Relaxed structures: amorphous B51Si49 oxynitride with 30% N

A learned potential made each cell by melting and quenching, and DFT then relaxed it at 0 K.

A cell of the glass, with its volume free (B20N18O41Si19), relaxed in r2SCAN+rVV10:
98
Lattice="10.9404 0 0 0 10.9404 0 0 0 10.9404" pbc="T T T"
O 7.351 7.681 0.038
O 9.633 1.378 0.099
N 8.751 9.837 0.147
Si 2.421 7.969 0.163
Si 6.516 6.307 0.366
O 7.751 5.205 0.577
O 9.75 3.877 0.826
Si 8.642 0.397 0.96
O 1.172 8.595 1.036
O 7.191 1.165 1.081
O 3.62 7.582 1.087
Si 8.316 8.448 1.055
B 8.842 4.879 1.249
O 9.565 7.49 1.479
N 5.767 6.583 1.869
B 6.203 1.049 2.005
O 2.487 1.895 1.954
O 5.194 1.996 2.161
B 4.324 7.218 2.264
B 0.865 8.443 2.333
Si 10.161 3.718 2.448
N 9.192 10.91 2.538
N 7.657 8.801 2.628
N 9.328 5.187 2.663
O 6.167 10.903 2.813
Si 3.797 1.602 2.873
Si 9.948 6.763 2.906
O 9.48 2.327 2.95
O 0.75 3.631 2.984
N 0.656 7.144 3.035
B 10.018 1.05 3.073
Si 6.367 7.626 3.081
N 4.872 8.452 3.129
O 3.566 6.369 3.197
Si 1.556 2.258 3.267
B 8.286 9.996 3.256
O 3.735 0.044 3.361
N 0.459 0.921 3.523
N 1.052 9.297 3.525
Si 5.009 10.011 3.593
B 1.328 7.932 4.068
B 1.004 10.591 4.08
O 9.266 7.415 4.236
N 3.037 2.394 4.274
B 3.233 6.561 4.481
O 6.485 6.783 4.515
O 8.135 10.39 4.575
O 2.276 7.494 4.922
O 5.553 10.044 5.157
O 1.47 10.757 5.4
O 3.828 5.833 5.504
B 3.608 2.255 5.574
Si 7.063 9.974 5.717
N 6.939 4.218 5.837
Si 8.909 7.582 5.794
Si 6.623 5.948 5.881
B 1.45 0.928 6.129
N 4.809 2.575 6.238
O 7.652 8.549 6.172
O 9.846 3.778 6.409
N 8.277 6.181 6.446
O 2.778 1.44 6.541
O 0.465 1.718 6.533
B 6.088 3.301 6.48
O 10.278 8.106 6.466
Si 8.441 4.555 6.723
B 4.026 6.009 6.851
O 8.84 1.506 7.004
O 7.118 10.91 7.031
N 5.446 6.183 7.207
Si 10.145 2.412 7.256
B 8.31 0.374 7.563
B 5.131 2.083 7.608
N 6.326 2.778 7.85
O 3.087 5.924 7.824
B 3.137 0.982 7.864
Si 0.005 7.84 7.907
O 0.494 6.318 8.046
O 1.274 8.849 7.99
O 8.182 4.203 8.296
O 2.17 0.297 8.44
O 4.344 1.269 8.364
O 8.977 10.658 8.525
B 5.673 6.092 8.6
B 7.463 3.098 8.663
Si 1.823 5.761 8.847
N 10.393 2.574 8.978
O 9.877 8.241 9.082
B 0.543 3.39 9.247
N 1.575 4.15 9.239
Si 1.623 9.896 9.173
O 7.997 2.292 9.631
Si 9.671 9.746 9.671
N 5.725 5.928 9.867
O 0.244 10.333 9.878
B 9.328 2.155 9.96
O 1.987 6.739 10.137
O 2.743 9.259 10.128

A cell of the glass, with its volume free (B20N18O41Si19), relaxed in r2SCAN+rVV10:
98
Lattice="10.6104 0 0 0 10.6104 0 0 0 10.6104" pbc="T T T"
O 1.488 6.21 0.036
O 1.187 8.443 0.229
Si 4.796 9.272 0.195
B 7.03 0.495 0.328
O 9.867 2.113 0.418
B 0.806 9.734 0.426
Si 0.574 3.026 0.453
Si 6.023 4.064 0.521
O 5.223 7.73 0.562
B 2.114 1.159 1.018
O 5.425 2.834 1.434
O 7.679 7.03 1.422
N 1.626 10.487 1.354
O 5.653 5.34 1.493
O 6.884 0.97 1.592
O 4.094 9.72 1.634
Si 6.064 6.881 1.668
N 1.358 3.687 1.801
O 2.975 1.742 1.949
B 5.942 1.8 2.161
O 10.178 7.101 2.187
B 2.499 2.932 2.363
Si 2.678 9.702 2.497
Si 8.676 6.641 2.632
O 2.101 8.185 2.725
B 1.746 4.592 2.893
O 8.46 5.083 3.07
Si 0.861 7.27 3.183
O 5.893 7.362 3.244
N 2.871 3.831 3.406
O 1.348 5.758 3.42
O 5.553 1.562 3.476
O 9.772 3.035 3.654
O 0.967 1.666 4.006
B 10.221 1.802 3.979
O 2.671 10.363 4.018
O 9.397 0.717 4.13
N 8.236 7.489 4.065
Si 8.575 3.953 4.218
B 6.806 7.672 4.259
O 7.309 3.009 4.5
O 0.258 7.876 4.566
Si 6.386 1.746 4.869
B 8.591 0.04 4.98
Si 2.012 0.928 4.995
Si 3.465 3.69 4.954
O 4.9 4.614 5.056
Si 9.385 7.961 5.239
N 7.259 0.356 5.38
N 3.245 2.051 5.494
N 6.368 8.202 5.52
O 9.021 9.497 5.614
O 8.92 4.563 5.687
N 2.779 4.771 6.104
Si 4.245 5.692 6.121
N 3.903 7.387 6.052
B 5.029 8.308 6.089
O 5.498 1.99 6.238
N 1.077 0.52 6.442
O 10.151 2.413 6.409
B 4.192 1.655 6.522
Si 6.761 9.667 6.463
O 9.502 7.223 6.695
B 2.691 7.835 6.775
N 5.11 9.502 6.899
Si 9.574 3.84 6.99
B 0.104 1.378 7.121
N 2.567 9.252 7.087
B 1.271 9.864 7.09
N 1.623 6.959 7.226
Si 1.746 5.253 7.291
O 0.257 4.724 7.357
O 4.899 5.615 7.596
O 3.841 1.03 7.709
Si 0.09 7.615 7.73
O 0.21 9.224 7.656
Si 3.864 10.008 7.905
O 7.467 9.748 7.953
O 8.77 3.565 8.34
O 10.363 1.224 8.433
O 7.004 5.018 8.381
B 5.694 5.029 8.534
N 2.413 4.793 8.894
B 7.791 4.123 9.183
B 7.204 10.267 9.19
B 3.674 4.599 9.3
O 10.427 7.17 9.266
O 3.819 9.482 9.478
N 4.944 4.421 9.683
N 8.004 0.661 9.862
Si 9.649 0.972 9.874
B 1.374 5.079 9.914
O 0.344 4.228 10.018
B 0.768 7.311 10.262
N 6.179 10.119 10.284
O 10.346 10.209 10.396
N 7.508 3.842 10.493
O 1.719 1.926 10.557

A cell of the glass, with its volume free (B20N18O41Si19), relaxed in r2SCAN+rVV10:
98
Lattice="10.7656 0 0 0 10.7656 0 0 0 10.7656" pbc="T T T"
O 6.449 5.167 0.202
Si 6.934 6.721 0.209
B 6.028 2.42 0.677
O 10.373 6.123 0.74
O 4.283 9.58 0.828
O 5.738 7.469 0.964
O 8.251 7.137 1.064
N 1.06 9.83 1.06
Si 0.692 0.704 1.293
B 9.538 7.272 1.381
N 5.202 2.256 1.615
O 9.896 1.018 1.662
O 1.052 3.791 1.786
Si 5.143 8.675 1.8
Si 10.679 4.911 1.923
B 0.763 8.711 1.94
O 9.179 4.318 2.221
N 10.2 8.154 2.24
O 1.674 1.296 2.428
O 7.677 0.899 2.472
B 9.027 0.947 2.688
N 1.635 7.876 2.72
O 6.136 9.557 2.663
B 2.803 7.147 2.798
B 4.644 2.189 2.889
Si 1.806 2.828 2.912
O 2.893 5.818 2.894
O 4.136 7.895 2.928
N 3.477 3.112 3.213
O 0.155 5.86 3.186
B 0.325 7.263 3.313
Si 6.602 0.155 3.447
B 8.668 4.622 3.482
O 7.72 5.589 3.636
O 5.212 5.252 3.679
N 5.255 1.198 3.832
Si 3.705 4.703 3.793
O 9.478 0.835 3.993
O 0.882 3.042 4.224
O 9.113 3.942 4.579
Si 6.415 5.869 4.558
Si 4.588 8.235 4.568
O 0.13 7.701 4.675
B 4.468 0.516 4.835
N 6.158 7.592 4.793
N 4.293 9.83 4.848
N 7.556 10.207 4.78
B 8.949 10.611 4.793
Si 10.587 3.77 5.209
B 9.856 8.331 5.218
O 1.786 10.195 5.19
O 3.086 4.759 5.274
B 0.565 10.085 5.315
O 3.546 7.387 5.448
N 10.003 9.809 5.446
O 8.646 7.813 5.514
Si 7.254 8.665 5.599
O 0.469 5.192 5.666
N 3.634 0.869 5.943
O 6.282 4.978 5.911
B 3.19 10.169 5.885
Si 1.927 5.067 6.359
O 10.458 2.846 6.524
B 6.884 4.911 7.129
Si 3.413 7.574 7.098
N 3.09 9.32 7.127
B 3.846 1.482 7.198
O 8.053 5.657 7.24
O 6.859 8.887 7.173
O 4.605 2.611 7.377
B 0.673 2.848 7.509
N 1.743 3.801 7.525
N 2.464 6.219 7.517
O 4.862 7.345 7.854
B 4.883 3.678 8.162
N 6.282 4.192 8.232
O 3.396 0.75 8.299
B 3.145 10.145 8.277
O 0.506 1.822 8.373
Si 6.125 8.181 8.458
Si 2.444 4.85 8.736
Si 8.533 6.108 8.717
O 10.04 6.61 8.871
O 3.988 4.322 8.969
O 0.64 10.398 9.186
N 7.258 7.178 9.333
B 0.713 1.003 9.396
O 5.496 9.261 9.527
O 8.511 4.709 9.599
N 3.043 9.53 9.599
Si 6.994 4.164 9.79
Si 0.474 6.371 9.989
N 1.552 5.178 10.056
O 0.975 7.888 10.145
Si 1.451 9.406 10.212
B 4.296 9.449 10.219
O 6.826 2.658 10.427
O 0.957 1.476 10.658
